Relaxed surfaces of Ti (R-3m)

Miller indices refer to the conventional cell with roughly a = 2.9 Å, c = 28.2 Å. A slab's termination, or an adsorbate's site, needn't be the most stable one. Unless it was free, the lattice is the bulk crystal's, which may come from another functional.

A (10-17) slab (Ti28), relaxed in r2SCAN+D4:
28
Lattice="2.9211 0 0 -1.4606 11.0681 0 0 0 28.0828" pbc="T T F"
Ti 0 8.924 7.425
Ti 1.461 0.765 7.721
Ti 1.461 3.612 7.87
Ti 1.461 6.548 7.953
Ti 1.461 10.242 9.449
Ti 0 2.077 9.677
Ti 0 4.942 9.801
Ti 0 7.805 9.982
Ti 1.461 0.547 11.628
Ti 1.461 3.433 11.824
Ti 1.461 6.319 12.004
Ti 1.461 9.186 12.158
Ti 0 1.887 13.768
Ti 0 4.768 13.972
Ti 0 7.649 14.111
Ti 0 10.53 14.315
Ti 1.461 3.232 15.925
Ti 1.461 6.098 16.079
Ti 1.461 8.984 16.259
Ti 0 0.802 16.455
Ti 0 4.612 18.101
Ti 0 7.475 18.282
Ti 0 10.341 18.406
Ti 1.461 2.175 18.634
Ti 1.461 5.869 20.13
Ti 1.461 8.805 20.213
Ti 0 0.584 20.362
Ti 0 3.493 20.658

A (0001) slab (Ti8), relaxed in r2SCAN+D4:
8
Lattice="2.9211 0 0 -1.4606 2.5298 0 0 0 31.0711" pbc="T T F"
Ti 0 0 7.467
Ti 1.461 0.843 9.634
Ti 0 0 12.043
Ti 1.461 0.843 14.357
Ti 0 1.687 16.714
Ti 0 0 19.028
Ti 0 1.687 21.437
Ti 0 0 23.604

A (01-15) slab (Ti28), relaxed in r2SCAN+D4:
28
Lattice="2.9211 0 0 1.4606 10.2682 0 0 0 29.1104" pbc="T T F"
Ti 2.921 9.629 7.429
Ti 2.921 1.718 7.7
Ti 1.461 4.289 7.857
Ti 2.921 6.796 8.009
Ti 1.461 8.632 9.598
Ti 1.461 0.803 9.878
Ti 2.921 3.273 10.009
Ti 1.461 5.763 10.171
Ti 2.921 7.498 11.942
Ti 1.461 9.983 12.157
Ti 1.461 2.227 12.377
Ti 2.921 4.717 12.536
Ti 1.461 6.497 14.263
Ti 2.921 8.963 14.465
Ti 2.921 1.186 14.645
Ti 1.461 3.652 14.847
Ti 2.921 5.432 16.575
Ti 1.461 7.922 16.734
Ti 1.461 0.166 16.953
Ti 2.921 2.651 17.168
Ti 1.461 4.386 18.94
Ti 2.921 6.876 19.101
Ti 1.461 9.346 19.232
Ti 1.461 1.517 19.513
Ti 2.921 3.353 21.101
Ti 1.461 5.86 21.253
Ti 2.921 8.431 21.411
Ti 2.921 0.52 21.682

A (1 0 -1 10) slab (Ti28), relaxed in r2SCAN+D4:
28
Lattice="2.9211 0 0 0 12.6003 0 0 0 26.9082" pbc="T T F"
Ti 0 0.781 7.641
Ti 0 10.394 7.806
Ti 0 7.428 8.068
Ti 0 4.314 8.321
Ti 1.461 2.224 9.43
Ti 1.461 11.964 9.551
Ti 1.461 9.059 9.774
Ti 1.461 6.127 10.008
Ti 0 3.969 11.169
Ti 0 0.931 11.533
Ti 0 10.679 11.776
Ti 0 7.819 11.943
Ti 1.461 5.617 12.996
Ti 1.461 2.71 13.258
Ti 1.461 12.333 13.65
Ti 1.461 9.425 13.912
Ti 0 7.224 14.965
Ti 0 4.364 15.132
Ti 0 1.512 15.375
Ti 0 11.073 15.739
Ti 1.461 8.915 16.9
Ti 1.461 5.984 17.134
Ti 1.461 3.079 17.357
Ti 1.461 0.218 17.478
Ti 0 10.729 18.587
Ti 0 7.615 18.84
Ti 0 4.648 19.103
Ti 0 1.661 19.267

A (10-14) slab (Ti28), relaxed in r2SCAN+D4 with the first 12 atoms held:
28
Lattice="2.9211 0 0 0 9.9517 0 0 0 30.567" pbc="T T F"
Ti 1.461 0.822 12.11
Ti 0 8.272 12.115
Ti 1.461 3.583 12.908
Ti 1.461 6.369 13.697
Ti 0 1.68 14.49
Ti 1.461 9.129 14.495
Ti 0 4.44 15.288
Ti 0 7.227 16.077
Ti 0 0.035 16.875
Ti 1.461 2.537 16.87
Ti 1.461 5.297 17.668
Ti 1.461 8.084 18.457
Ti 0 6.73 7.449
Ti 1.461 9.055 7.418
Ti 1.461 1.883 8.32
Ti 1.461 4.665 9.045
Ti 1.461 7.395 9.731
Ti 0 9.886 9.676
Ti 0 2.706 10.513
Ti 0 5.504 11.322
Ti 1.461 0.917 19.213
Ti 0 3.443 19.377
Ti 0 6.169 20.103
Ti 0 8.96 20.786
Ti 0 1.714 21.528
Ti 1.461 4.321 21.646
Ti 1.461 7.134 22.264
Ti 1.461 9.856 22.988
